Relaxed surfaces of TaNb2O6 (P21/c)

Miller indices refer to the conventional cell with roughly a = 17.9 Å, b = 4.9 Å, c = 5.7 Å, beta = 121.6°. A slab's termination, or an adsorbate's site, needn't be the most stable one. Unless it was free, the lattice is the bulk crystal's, which may come from another functional.

A (30-1) slab (24 Nb, 72 O and 12 Ta atoms), relaxed in r2SCAN:
108
Lattice="4.8481 0 0 0 17.0677 0 0 0 29.2141" pbc="T T F"
O 1.335 13.331 7.131
O 1.282 4.628 7.161
O 1.571 7.514 7.648
O 1.405 1.827 7.682
O 1.35 10.529 7.657
O 0.841 16.1 7.763
Nb 0.573 6.091 8.222
Nb 0.269 12.121 8.326
Ta 1.944 14.61 8.339
Nb 2.389 3.651 8.401
Ta 0.238 0.727 8.5
Nb 2.465 9.228 8.464
O 4.015 7.834 8.689
O 3.705 5.125 8.811
O 3.68 10.892 8.902
O 3.633 13.753 8.891
O 3.84 2.197 8.957
O 3.31 16.541 9.088
O 1.308 3.342 10.039
O 0.894 6.439 10.118
O 1.296 9.131 10.083
O 1.202 11.925 10.137
O 1.001 0.594 10.213
O 1.47 14.966 10.274
Nb 2.363 5.154 10.508
Ta 0.092 13.549 10.488
Nb 4.527 8.072 10.556
Nb 2.649 10.568 10.648
Ta 2.636 16.519 10.829
Nb 4.819 2.424 11.044
O 3.715 4.018 11.516
O 3.334 6.836 11.452
O 3.498 12.504 11.541
O 3.412 1.043 11.593
O 3.909 15.228 11.565
O 4.055 9.657 11.709
O 0.949 7.857 12.368
O 1.447 5.159 12.528
O 1 13.567 12.573
O 1.462 16.407 12.62
O 1.053 2.227 12.724
O 1.619 10.787 12.707
Nb 0.092 3.996 13.202
Ta 2.541 12.412 13.201
Ta 0.145 15.206 13.31
Nb 2.419 6.861 13.427
Nb 0.36 9.359 13.39
Nb 2.494 1.122 13.618
O 3.862 16.718 13.922
O 3.514 2.814 14.091
O 3.849 5.577 14.081
O 3.667 8.465 14.075
O 3.962 11.308 14.123
O 3.353 14.012 14.112
O 1.181 0.933 15.139
O 0.999 3.821 15.133
O 1.334 6.584 15.123
O 1.495 12.454 15.102
O 0.886 15.158 15.091
O 0.986 9.748 15.292
Nb 2.354 8.276 15.597
Nb 4.488 0.04 15.824
Nb 2.429 2.538 15.787
Ta 4.703 11.26 15.904
Nb 4.757 5.402 16.012
Ta 2.307 14.054 16.013
O 3.795 7.171 16.49
O 3.229 15.679 16.507
O 3.386 10.059 16.594
O 3.848 12.899 16.641
O 3.401 4.239 16.686
O 3.899 1.541 16.846
O 0.793 16.809 17.505
O 1.436 8.355 17.621
O 0.939 11.238 17.65
O 1.133 5.381 17.698
O 1.35 13.962 17.673
O 1.515 2.562 17.762
Nb 0.029 6.974 18.17
Ta 2.213 9.947 18.385
Nb 2.199 15.898 18.566
Nb 0.321 1.326 18.658
Nb 2.485 4.245 18.706
Ta 4.756 12.917 18.726
O 3.378 11.5 18.94
O 3.847 8.804 19.001
O 3.552 0.268 19.131
O 3.954 2.96 19.096
O 3.646 14.542 19.077
O 3.54 6.056 19.175
O 1.538 9.925 20.126
O 1.008 7.202 20.257
O 1.215 12.713 20.323
O 1.168 15.574 20.312
O 1.144 4.273 20.403
O 0.833 1.565 20.525
Ta 4.61 8.671 20.714
Nb 2.383 0.171 20.75
Nb 2.459 5.748 20.813
Ta 2.904 11.856 20.875
Nb 4.579 14.346 20.889
Nb 4.275 3.308 20.993
O 3.443 7.571 21.532
O 4.007 10.366 21.451
O 3.277 1.884 21.566
O 3.498 15.937 21.557
O 3.566 4.77 22.053
O 3.513 13.135 22.083

A (100) slab (8 Nb, 24 O and 4 Ta atoms), relaxed in r2SCAN:
36
Lattice="4.8481 0 0 0 5.6963 0 0 0 28.8761" pbc="T T F"
O 1.093 0.652 7.329
O 1.331 3.5 7.329
Ta 2.278 2.05 8.143
Ta 0.146 4.898 8.143
O 3.476 0.418 8.545
O 3.797 3.266 8.545
O 1.45 2.062 9.794
O 0.974 4.91 9.794
Nb 2.415 0.314 10.788
Nb 0.009 3.162 10.788
O 3.809 1.551 11.245
O 3.463 4.399 11.245
O 1.339 0.563 12.466
O 1.085 3.411 12.466
Nb 4.757 1.879 13.096
Nb 2.515 4.727 13.096
O 3.901 0.135 13.951
O 3.371 2.983 13.951
O 0.947 1.829 14.925
O 1.477 4.677 14.925
Nb 0.091 0.085 15.78
Nb 2.333 2.933 15.78
O 3.509 1.401 16.411
O 3.763 4.249 16.411
O 1.039 0.413 17.632
O 1.385 3.261 17.632
Nb 2.433 1.65 18.088
Nb 4.839 4.498 18.088
O 3.874 2.75 19.082
O 3.398 5.598 19.082
O 1.373 1.545 20.331
O 1.051 4.394 20.331
Ta 4.702 2.761 20.733
Ta 2.571 5.61 20.733
O 3.755 1.312 21.547
O 3.517 4.16 21.547

A (011) slab (24 Nb, 72 O and 12 Ta atoms), relaxed in r2SCAN with the first 36 atoms held:
108
Lattice="7.4801 0 0 0.2997 16.4311 0 0 0 24.8373" pbc="T T F"
O 3.207 1.287 10.883
O 0.799 6.774 10.88
O 5.891 12.242 10.877
O 1.914 4.125 11.037
O 6.977 9.628 11.032
O 4.627 15.064 11.047
Nb 7.44 0.138 12.294
Nb 5.041 5.624 12.288
Ta 2.659 11.091 12.301
Nb 3.563 0.078 12.444
O 0.779 2.044 12.395
Nb 2.726 2.63 12.395
O 4.402 3.577 12.403
O 6.965 4.615 12.434
Nb 1.16 5.562 12.442
O 3.107 6.148 12.442
O 5.856 7.534 12.386
Nb 0.323 8.114 12.393
O 1.991 9.084 12.392
O 4.553 10.108 12.422
Ta 6.264 11.032 12.448
O 0.715 11.614 12.443
O 3.471 13.009 12.394
Ta 5.403 13.591 12.389
O 7.113 14.515 12.415
O 2.195 15.54 12.446
O 5.51 0.658 12.451
Nb 6.325 2.568 12.549
Nb 3.926 8.054 12.543
Ta 1.527 13.532 12.537
O 1.972 4.067 13.801
O 7.039 9.56 13.79
O 4.689 14.995 13.805
O 3.087 1.418 13.957
O 0.679 6.906 13.954
O 5.775 12.381 13.96
O 5.962 2.601 7.461
O 5.172 5.411 7.486
O 0.128 0.053 7.606
O 3.904 8.164 7.658
O 1.502 13.711 7.688
O 2.724 10.944 7.779
Nb 4.477 6.589 8.642
O 3.945 13.166 8.648
O 6.562 14.305 8.65
O 1.238 2.218 8.672
O 0.157 4.954 8.719
O 2.543 5.993 8.722
O 7.645 11.51 8.748
O 4.967 0.466 8.801
Nb 6.75 1.528 8.813
O 3.845 3.399 8.772
O 6.249 7.651 8.786
O 5.24 10.492 8.775
Ta 1.988 12.302 8.841
Ta 0.986 15.219 8.779
O 2.884 15.86 8.776
Nb 5.922 3.983 8.877
O 1.51 8.884 8.87
Nb 3.465 9.487 8.888
Nb 3.12 1.523 9.033
Nb 0.695 7.015 9.013
Ta 5.799 12.462 9.028
Nb 1.994 4.027 9.203
Nb 7.078 9.454 9.172
Ta 4.71 14.977 9.205
O 5.099 5.53 10.274
O 0.361 16.381 10.289
O 6.177 2.64 10.416
O 3.847 8.296 10.375
O 2.729 11.081 10.367
O 1.492 13.617 10.352
O 5.189 5.552 14.421
O 3.824 8.242 14.548
O 2.694 11.006 14.485
O 1.457 13.542 14.47
O 0.339 16.328 14.462
O 6.268 2.662 14.563
Nb 1.892 4.165 15.634
Ta 6.956 9.647 15.632
Nb 4.588 15.169 15.665
Nb 3.191 1.177 15.824
Nb 0.766 6.669 15.804
Ta 5.867 12.161 15.809
Nb 0.721 15.136 15.949
Nb 5.445 4.209 15.961
Nb 4.616 6.664 16.024
O 6.399 7.726 16.036
Ta 2.197 12.322 15.996
O 2.676 15.74 15.967
O 5.117 0.541 16.052
O 1.343 2.199 16.115
O 3.73 3.238 16.118
O 7.522 4.793 16.066
O 1.302 8.763 16.062
Ta 3.2 9.404 16.058
O 4.021 13.113 16.089
O 6.426 14.131 16.062
Nb 6.889 1.603 16.195
O 2.648 5.974 16.165
O 5.104 10.319 16.188
O 0.241 11.457 16.189
O 2.684 10.912 17.149
O 1.462 13.68 17.058
O 7.463 0.028 17.179
O 3.758 8.139 17.231
O 6.195 2.781 17.352
O 5.405 5.591 17.376

A (010) slab (24 Nb, 72 O and 12 Ta atoms), relaxed in r2SCAN:
108
Lattice="5.6963 0 0 1.9635 15.2523 0 0 0 29.2378" pbc="T T F"
O 4.876 9.984 7.211
O 3.733 2.373 7.523
O 2.254 4.811 7.541
O 6.004 7.246 7.531
O 7.306 14.934 7.488
O 2.919 12.386 7.637
Ta 4.883 1.265 8.467
Nb 1.61 6.311 8.473
Nb 4.433 11.314 8.51
Nb 5.711 8.943 8.654
Ta 2.677 13.866 8.714
Nb 3.45 3.911 8.927
O 1.906 8.243 9.196
O 0.978 0.586 9.421
O 5.259 3.001 9.356
O 6.167 10.832 9.354
O 4.477 13.391 9.4
O 3.377 5.862 9.457
O 3.78 0.609 9.799
O 6.264 5.597 9.878
O 3.232 10.776 9.899
O 2.257 3.076 10.04
O 4.65 8.144 9.965
O 7.205 13.305 10.044
Nb 2.829 8.987 10.879
Ta 2.143 1.116 11.038
Nb 5.921 3.903 11.018
Nb 4.61 6.17 11.036
Nb 1.541 11.237 11.016
Ta 5.481 14.15 11.034
O 5.923 1.815 11.922
O 2.839 7.061 11.85
O 5.427 12.193 11.88
O 1.25 9.478 12.017
O 3.758 14.651 12.057
O 4.342 4.442 12.197
O 4.136 9.497 12.325
O 1.509 4.436 12.398
O 5.716 7.057 12.384
O 3.045 2.11 12.532
O 2.636 12.152 12.48
O 6.783 14.477 12.54
Ta 4.635 1.15 13.194
Nb 1.808 6.265 13.314
Nb 4.477 11.22 13.299
Nb 5.703 8.894 13.477
Ta 2.722 13.828 13.492
Nb 3.052 3.911 13.596
O 4.8 2.867 14.323
O 1.779 8.088 14.335
O 4.34 13.144 14.339
O 0.603 0.372 14.425
O 6.013 10.715 14.475
O 3.279 5.751 14.551
O 6.127 5.751 14.687
O 3.451 0.372 14.813
O 3.164 10.715 14.763
O 1.952 2.867 14.915
O 4.627 8.088 14.903
O 7.188 13.144 14.899
Nb 5.9 3.911 15.642
Ta 5.57 13.828 15.746
Nb 2.855 8.894 15.761
Nb 4.656 6.265 15.923
Nb 1.629 11.22 15.938
Ta 1.787 1.15 16.043
O 5.893 2.11 16.706
O 3.935 14.477 16.698
O 4.358 4.436 16.84
O 5.484 12.152 16.758
O 2.868 7.057 16.854
O 1.288 9.497 16.912
O 1.494 4.442 17.041
O 4.098 9.478 17.221
O 6.606 14.651 17.181
O 3.075 1.815 17.316
O 5.687 7.061 17.388
O 2.579 12.193 17.358
Ta 4.991 1.116 18.2
Nb 3.073 3.903 18.22
Nb 1.762 6.17 18.202
Nb 4.389 11.237 18.222
Ta 2.633 14.15 18.204
Nb 5.677 8.987 18.359
O 5.105 3.076 19.198
O 4.357 13.305 19.194
O 1.802 8.144 19.273
O 6.08 10.776 19.338
O 0.932 0.609 19.439
O 3.416 5.597 19.36
O 3.826 0.586 19.817
O 6.225 5.862 19.781
O 7.325 13.391 19.838
O 2.411 3.001 19.882
O 3.318 10.832 19.884
O 4.754 8.243 20.042
Nb 0.602 3.911 20.311
Ta 5.525 13.866 20.524
Nb 2.863 8.943 20.583
Nb 1.585 11.314 20.728
Ta 2.035 1.265 20.771
Nb 4.458 6.311 20.764
O 5.767 12.386 21.601
O 0.885 2.373 21.715
O 5.102 4.811 21.697
O 3.156 7.246 21.706
O 4.458 14.934 21.75
O 2.028 9.984 22.026

A (001) slab (24 Nb, 72 O and 12 Ta atoms), relaxed in r2SCAN:
108
Lattice="4.8481 0 0 0 17.9316 0 0 0 29.1575" pbc="T T F"
O 2.759 13.329 7.196
O 2.663 7.409 7.294
O 2.844 1.44 7.452
O 2.968 4.48 7.506
O 3.213 10.388 7.635
O 3.17 16.457 7.583
Ta 2.434 3.006 8.497
Nb 2.472 8.891 8.547
Nb 2.419 14.725 8.457
Nb 2.576 11.999 8.633
Ta 2.557 17.851 8.625
Nb 2.503 6.086 8.695
O 1.28 16.476 9.248
O 1.297 10.459 9.254
O 1.202 13.362 9.312
O 1.284 1.508 9.399
O 1.277 4.423 9.374
O 1.244 7.388 9.468
O 3.758 2.983 9.788
O 3.737 14.932 9.833
O 3.856 0.062 9.94
O 3.858 5.913 9.99
O 3.764 8.925 9.961
O 3.877 11.904 9.981
Nb 0.178 10.258 10.928
Nb 0.086 16.239 10.902
Ta 0.029 1.667 11.006
Ta 0.023 4.298 11.005
Nb 0.008 13.595 10.982
Nb 0.08 7.658 11.069
O 1.078 0.04 11.841
O 1.116 11.966 11.828
O 1.349 3.038 11.898
O 1.23 14.91 11.913
O 1.14 5.931 11.959
O 1.282 8.919 12.09
O 3.643 10.519 12.346
O 3.55 16.448 12.283
O 3.492 1.252 12.383
O 3.501 13.428 12.38
O 3.586 4.699 12.489
O 3.527 7.448 12.506
Ta 2.823 2.929 13.139
Nb 2.422 11.819 13.288
Nb 2.366 17.684 13.316
Ta 2.42 6.037 13.387
Nb 2.583 15.02 13.443
Nb 2.668 9.19 13.533
O 1.63 1.574 14.213
O 1.682 4.472 14.288
O 1.479 13.466 14.281
O 1.346 16.257 14.42
O 1.659 7.468 14.479
O 1.393 10.462 14.459
O 3.818 0.021 14.698
O 4.083 3.016 14.679
O 3.77 12.158 14.738
O 4.107 6.011 14.869
O 4.054 8.91 14.944
O 3.903 14.949 14.876
Nb 0.244 1.293 15.624
Nb 0.158 13.395 15.715
Ta 4.844 4.446 15.771
Nb 4.79 10.732 15.842
Nb 4.846 16.596 15.869
Ta 0.399 7.555 16.018
O 1.103 3.036 16.651
O 1.162 5.784 16.669
O 1.068 9.231 16.774
O 1.077 14.987 16.778
O 1.219 17.896 16.811
O 1.126 11.967 16.875
O 3.706 1.565 17.067
O 3.564 4.553 17.198
O 3.654 13.505 17.244
O 3.773 7.445 17.26
O 3.502 10.443 17.316
O 3.54 16.449 17.329
Nb 2.504 2.826 18.089
Nb 2.602 0.226 18.229
Ta 2.447 6.186 18.152
Ta 2.453 8.816 18.152
Nb 2.433 14.821 18.175
Nb 2.51 12.176 18.256
O 1.34 1.558 19.196
O 1.434 4.571 19.168
O 1.432 10.422 19.217
O 1.453 16.511 19.176
O 1.313 13.483 19.325
O 1.334 7.501 19.369
O 3.668 3.095 19.689
O 3.701 6.06 19.784
O 3.708 8.976 19.759
O 3.626 15.053 19.845
O 3.721 0.024 19.903
O 3.704 11.939 19.91
Nb 0.079 4.397 20.463
Ta 0.132 10.564 20.533
Nb 0.152 16.416 20.524
Nb 0.048 1.593 20.611
Ta 0.01 7.477 20.661
Nb 4.843 13.69 20.701
O 0.789 0.096 21.523
O 0.746 11.958 21.574
O 0.544 6.004 21.652
O 0.42 9.044 21.706
O 0.238 3.074 21.863
O 0.335 15.086 21.962

A (101) slab (24 Nb, 72 O and 12 Ta atoms), relaxed in r2SCAN:
108
Lattice="4.8481 0 0 0 21.4804 0 0 0 29.8298" pbc="T T F"
O 4.089 13.64 7.476
O 4.252 10.647 8.173
Nb 4.692 15.055 8.65
O 0.947 16.76 8.803
O 4.382 7.756 8.892
Nb 4.711 12.582 9.052
O 4.389 4.946 9.509
Ta 4.762 9.539 9.523
O 1.313 13.873 9.476
O 3.211 15.852 9.544
O 1.09 10.996 10.135
O 4.031 1.949 10.231
Nb 1.844 17.358 10.345
Ta 4.787 6.605 10.396
O 3.358 12.401 10.378
O 1.255 19.141 10.497
O 1.123 8.185 10.774
Nb 2.771 14.337 10.793
Nb 4.759 3.582 10.855
O 3.434 9.675 10.852
O 3.881 20.609 10.892
O 1.095 5.366 11.396
O 1.416 15.772 11.45
O 3.529 17.675 11.4
Nb 4.536 0.637 11.58
O 3.415 6.856 11.609
Ta 2.338 11.21 11.708
O 1.068 2.411 11.91
Nb 0.049 19.052 12.012
O 3.492 3.976 12.169
O 1.503 13.041 12.154
O 3.941 14.537 12.267
Ta 2.446 8.596 12.4
O 0.983 21.018 12.625
Nb 4.813 16.545 12.695
O 3.32 1.106 12.92
O 3.797 11.75 12.912
Nb 2.301 5.428 13.025
O 1.195 10.068 12.972
O 1.324 7.324 13.519
O 1.073 18.008 13.517
O 3.547 19.668 13.499
Nb 2.356 2.89 13.617
Ta 0.159 13.271 13.567
O 3.784 8.895 13.713
O 1.003 15.172 14.06
Nb 2.265 21.139 14.127
O 3.414 16.72 14.169
O 1.138 4.353 14.293
O 3.728 6.008 14.257
Ta 4.782 10.684 14.443
O 1.255 1.499 14.758
O 3.638 13.935 14.841
Nb 2.451 18.575 14.787
Nb 0.027 7.496 15.043
O 1.214 12.137 14.989
O 3.679 3.092 15.071
Ta 2.358 15.388 15.387
O 3.563 0.238 15.537
O 1.304 20.063 15.573
Nb 4.689 4.933 15.703
O 0.99 9.352 15.661
O 3.427 10.899 15.77
O 1.36 17.176 16.117
Nb 4.78 1.701 16.213
O 1.123 6.403 16.331
O 3.497 8.063 16.313
Ta 2.583 12.801 16.263
O 3.748 18.747 16.311
Nb 4.725 20.643 16.805
O 0.896 3.485 16.91
O 1.373 14.321 16.918
O 3.619 16.004 16.858
Nb 2.389 9.526 17.134
O 3.407 5.053 17.205
Ta 0.022 17.476 17.429
O 1.517 11.534 17.563
O 1.068 0.615 17.661
O 3.927 13.031 17.676
Nb 2.473 7.02 17.818
O 3.492 2.18 17.92
Ta 4.762 14.861 18.122
O 0.991 19.215 18.22
Nb 2.111 3.954 18.25
O 1.105 8.396 18.43
O 3.84 10.3 18.38
O 3.519 20.705 18.434
O 1.457 5.462 18.938
Nb 2.335 1.009 18.974
Nb 0.347 11.735 19.036
O 1.01 16.396 18.978
O 3.547 17.886 19.056
O 3.679 6.93 19.333
Ta 2.363 19.466 19.434
Nb 4.268 8.713 19.484
O 0.934 13.67 19.452
O 1.606 2.642 19.599
O 3.514 15.075 19.695
O 0.787 10.219 20.286
Ta 2.338 16.533 20.307
O 1.965 21.125 20.321
O 3.737 12.198 20.354
Nb 2.287 13.49 20.778
O 1.958 18.316 20.938
O 3.371 9.312 21.027
Nb 2.267 11.016 21.18
O 1.828 15.424 21.657
O 1.665 12.432 22.354

A (011) slab (24 Nb, 72 O and 12 Ta atoms), relaxed in r2SCAN with the first 63 atoms held:
108
Lattice="7.4801 0 0 0.2997 16.4311 0 0 0 24.8373" pbc="T T F"
O 5.962 2.602 6.211
O 5.172 5.412 6.236
O 0.129 0.054 6.356
O 3.904 8.165 6.408
O 1.503 13.711 6.438
O 2.724 10.944 6.529
O 1.239 2.219 7.421
Nb 4.478 6.589 7.393
O 3.946 13.167 7.399
O 6.563 14.305 7.399
O 3.846 3.4 7.522
O 0.157 4.955 7.468
O 2.544 5.993 7.473
O 6.25 7.652 7.536
O 5.241 10.493 7.525
O 7.646 11.511 7.498
Ta 0.987 15.22 7.529
O 2.885 15.86 7.525
O 4.968 0.466 7.551
Nb 6.751 1.529 7.563
Nb 5.923 3.984 7.627
O 1.511 8.884 7.62
Nb 3.466 9.488 7.638
Ta 1.989 12.302 7.591
Nb 3.121 1.523 7.783
Nb 0.695 7.016 7.763
Ta 5.8 12.463 7.778
Nb 7.079 9.455 7.922
Nb 1.995 4.027 7.953
Ta 4.71 14.977 7.955
O 5.099 5.53 9.025
O 0.362 16.382 9.039
O 3.848 8.295 9.125
O 2.729 11.081 9.117
O 1.492 13.617 9.102
O 6.178 2.64 9.166
O 3.207 1.287 9.633
O 0.799 6.774 9.63
O 5.891 12.242 9.627
O 1.914 4.125 9.787
O 6.977 9.628 9.782
O 4.627 15.064 9.797
Nb 7.44 0.138 11.044
Nb 5.041 5.624 11.038
O 0.779 2.044 11.145
Nb 2.726 2.63 11.145
O 5.856 7.534 11.136
Nb 0.323 8.114 11.143
O 1.991 9.084 11.142
Ta 2.659 11.091 11.051
O 3.471 13.009 11.144
Ta 5.403 13.591 11.139
Nb 3.563 0.078 11.194
O 5.51 0.658 11.201
O 4.402 3.577 11.153
O 6.965 4.615 11.184
Nb 1.16 5.562 11.192
O 3.107 6.148 11.192
O 4.553 10.108 11.172
Ta 6.264 11.032 11.198
O 0.715 11.614 11.193
O 7.113 14.515 11.165
O 2.195 15.54 11.196
Nb 3.927 8.042 11.152
Ta 1.524 13.569 11.167
Nb 6.33 2.565 11.25
O 7.011 9.571 12.537
O 4.668 15.002 12.537
O 1.963 4.064 12.553
O 3.144 1.389 12.716
O 0.741 6.898 12.735
O 5.79 12.359 12.716
O 5.204 5.56 13.161
O 3.826 8.239 13.25
O 2.704 11.004 13.184
O 1.461 13.543 13.159
O 0.336 16.344 13.184
O 6.268 2.669 13.292
Nb 1.898 4.158 14.385
Ta 6.96 9.645 14.378
Nb 4.588 15.166 14.404
Nb 3.206 1.167 14.586
Nb 0.78 6.667 14.575
Ta 5.866 12.159 14.565
Nb 5.448 4.207 14.692
Nb 4.611 6.676 14.746
Ta 3.21 9.396 14.74
Ta 2.191 12.332 14.683
Nb 0.728 15.122 14.657
O 2.672 15.738 14.684
O 5.135 0.529 14.78
O 7.533 4.792 14.821
O 6.412 7.725 14.784
O 1.307 8.765 14.794
O 4.019 13.115 14.816
O 6.424 14.13 14.792
Nb 6.898 1.594 14.902
O 1.352 2.192 14.85
O 3.737 3.237 14.866
O 2.653 5.954 14.947
O 5.11 10.314 14.933
O 0.242 11.459 14.923
O 2.687 10.916 15.824
O 1.463 13.678 15.768
O 7.476 0.016 15.888
O 3.752 8.14 15.939
O 6.196 2.768 16.063
O 5.432 5.606 16.084

A (011) slab with H added as an adsorbate (1 H, 24 Nb, 72 O and 12 Ta atoms), relaxed in r2SCAN with the first 63 atoms held:
109
Lattice="7.4801 0 0 0.2997 16.4311 0 0 0 24.8373" pbc="T T F"
O 5.962 2.602 6.211
O 5.172 5.412 6.236
O 0.129 0.054 6.356
O 3.904 8.165 6.408
O 1.503 13.711 6.438
O 2.724 10.944 6.529
O 1.239 2.219 7.421
Nb 4.478 6.589 7.393
O 3.946 13.167 7.399
O 6.563 14.305 7.399
O 3.846 3.4 7.522
O 0.157 4.955 7.468
O 2.544 5.993 7.473
O 6.25 7.652 7.536
O 5.241 10.493 7.525
O 7.646 11.511 7.498
Ta 0.987 15.22 7.529
O 2.885 15.86 7.525
O 4.968 0.466 7.551
Nb 6.751 1.529 7.563
Nb 5.923 3.984 7.627
O 1.511 8.884 7.62
Nb 3.466 9.488 7.638
Ta 1.989 12.302 7.591
Nb 3.121 1.523 7.783
Nb 0.695 7.016 7.763
Ta 5.8 12.463 7.778
Nb 7.079 9.455 7.922
Nb 1.995 4.027 7.953
Ta 4.71 14.977 7.955
O 5.099 5.53 9.025
O 0.362 16.382 9.039
O 3.848 8.295 9.125
O 2.729 11.081 9.117
O 1.492 13.617 9.102
O 6.178 2.64 9.166
O 3.207 1.287 9.633
O 0.799 6.774 9.63
O 5.891 12.242 9.627
O 1.914 4.125 9.787
O 6.977 9.628 9.782
O 4.627 15.064 9.797
Nb 7.44 0.138 11.044
Nb 5.041 5.624 11.038
O 0.779 2.044 11.145
Nb 2.726 2.63 11.145
O 5.856 7.534 11.136
Nb 0.323 8.114 11.143
O 1.991 9.084 11.142
Ta 2.659 11.091 11.051
O 3.471 13.009 11.144
Ta 5.403 13.591 11.139
Nb 3.563 0.078 11.194
O 5.51 0.658 11.201
O 4.402 3.577 11.153
O 6.965 4.615 11.184
Nb 1.16 5.562 11.192
O 3.107 6.148 11.192
O 4.553 10.108 11.172
Ta 6.264 11.032 11.198
O 0.715 11.614 11.193
O 7.113 14.515 11.165
O 2.195 15.54 11.196
Nb 6.328 2.572 11.23
Nb 3.928 8.042 11.154
Ta 1.523 13.569 11.159
O 7.014 9.578 12.543
O 4.685 14.982 12.532
O 1.961 4.069 12.555
O 3.133 1.35 12.717
O 0.739 6.895 12.736
O 5.795 12.352 12.712
O 1.425 13.505 13.135
O 0.313 16.365 13.102
O 5.204 5.576 13.162
O 3.828 8.245 13.248
O 2.713 11.007 13.181
O 6.302 2.745 13.251
O 2.633 15.73 14.34
Nb 1.894 4.16 14.387
Ta 6.965 9.661 14.385
Nb 4.566 15.216 14.426
O 5.191 0.562 14.503
Nb 0.78 6.675 14.579
Ta 5.871 12.187 14.569
Nb 0.744 15.135 14.575
Nb 3.222 1.151 14.69
Nb 5.446 4.221 14.681
Nb 4.606 6.691 14.748
Ta 3.215 9.415 14.737
Ta 2.2 12.347 14.678
Nb 6.89 1.605 14.815
O 1.355 2.194 14.847
O 7.535 4.8 14.84
O 6.414 7.739 14.785
O 1.312 8.773 14.787
O 4.022 13.128 14.809
O 6.43 14.149 14.76
O 3.74 3.241 14.854
O 5.114 10.336 14.938
O 0.237 11.483 14.947
O 2.649 5.956 14.955
O 1.502 13.737 15.724
O 0.004 0.017 15.796
O 2.679 10.927 15.82
O 3.752 8.152 15.934
O 6.175 2.733 16.01
O 5.444 5.619 16.072
H 3.904 16.413 16.181

A (011) slab with H added as an adsorbate (1 H, 24 Nb, 72 O and 12 Ta atoms), relaxed in r2SCAN with the first 63 atoms held:
109
Lattice="7.4801 0 0 0.2997 16.4311 0 0 0 24.8373" pbc="T T F"
O 5.962 2.602 6.211
O 5.172 5.412 6.236
O 0.129 0.054 6.356
O 3.904 8.165 6.408
O 1.503 13.711 6.438
O 2.724 10.944 6.529
O 1.239 2.219 7.421
Nb 4.478 6.589 7.393
O 3.946 13.167 7.399
O 6.563 14.305 7.399
O 3.846 3.4 7.522
O 0.157 4.955 7.468
O 2.544 5.993 7.473
O 6.25 7.652 7.536
O 5.241 10.493 7.525
O 7.646 11.511 7.498
Ta 0.987 15.22 7.529
O 2.885 15.86 7.525
O 4.968 0.466 7.551
Nb 6.751 1.529 7.563
Nb 5.923 3.984 7.627
O 1.511 8.884 7.62
Nb 3.466 9.488 7.638
Ta 1.989 12.302 7.591
Nb 3.121 1.523 7.783
Nb 0.695 7.016 7.763
Ta 5.8 12.463 7.778
Nb 7.079 9.455 7.922
Nb 1.995 4.027 7.953
Ta 4.71 14.977 7.955
O 5.099 5.53 9.025
O 0.362 16.382 9.039
O 3.848 8.295 9.125
O 2.729 11.081 9.117
O 1.492 13.617 9.102
O 6.178 2.64 9.166
O 3.207 1.287 9.633
O 0.799 6.774 9.63
O 5.891 12.242 9.627
O 1.914 4.125 9.787
O 6.977 9.628 9.782
O 4.627 15.064 9.797
Nb 7.44 0.138 11.044
Nb 5.041 5.624 11.038
O 0.779 2.044 11.145
Nb 2.726 2.63 11.145
O 5.856 7.534 11.136
Nb 0.323 8.114 11.143
O 1.991 9.084 11.142
Ta 2.659 11.091 11.051
O 3.471 13.009 11.144
Ta 5.403 13.591 11.139
Nb 3.563 0.078 11.194
O 5.51 0.658 11.201
O 4.402 3.577 11.153
O 6.965 4.615 11.184
Nb 1.16 5.562 11.192
O 3.107 6.148 11.192
O 4.553 10.108 11.172
Ta 6.264 11.032 11.198
O 0.715 11.614 11.193
O 7.113 14.515 11.165
O 2.195 15.54 11.196
Nb 3.923 8.035 11.125
Ta 1.523 13.568 11.145
Nb 6.332 2.568 11.202
O 1.969 4.101 12.539
O 6.996 9.581 12.53
O 4.703 15.012 12.502
O 3.182 1.402 12.693
O 0.666 6.85 12.728
O 5.836 12.277 12.705
O 2.666 10.981 13.145
O 1.495 13.62 13.134
O 0.093 0.029 13.172
O 6.212 2.672 13.207
O 5.077 5.547 13.151
O 3.77 8.207 13.186
Ta 6.99 9.655 14.365
Nb 4.738 15.034 14.371
Nb 5.048 3.894 14.501
Nb 2.136 4.116 14.472
Nb 3.308 1.65 14.649
O 0.099 4.86 14.622
Nb 4.171 6.607 14.634
Nb 0.353 6.659 14.588
Ta 3.312 9.574 14.62
O 5.139 10.409 14.644
Ta 1.997 12.363 14.645
Nb 1.037 15.311 14.639
O 1.318 2.259 14.716
O 1.213 8.835 14.686
O 7.606 11.488 14.683
Ta 5.735 12.619 14.712
O 3.842 13.135 14.651
O 6.686 14.323 14.66
O 2.919 15.909 14.686
O 5.079 0.492 14.843
Nb 6.841 1.568 14.787
O 6.272 7.864 14.766
O 2.288 6.148 14.91
O 3.467 3.297 15.762
O 5.134 5.555 15.758
O 3.736 8.213 15.782
O 2.612 10.939 15.756
O 1.503 13.755 15.762
O 0.109 0.11 15.858
O 6.205 2.858 15.87
H 5.766 12.275 16.483
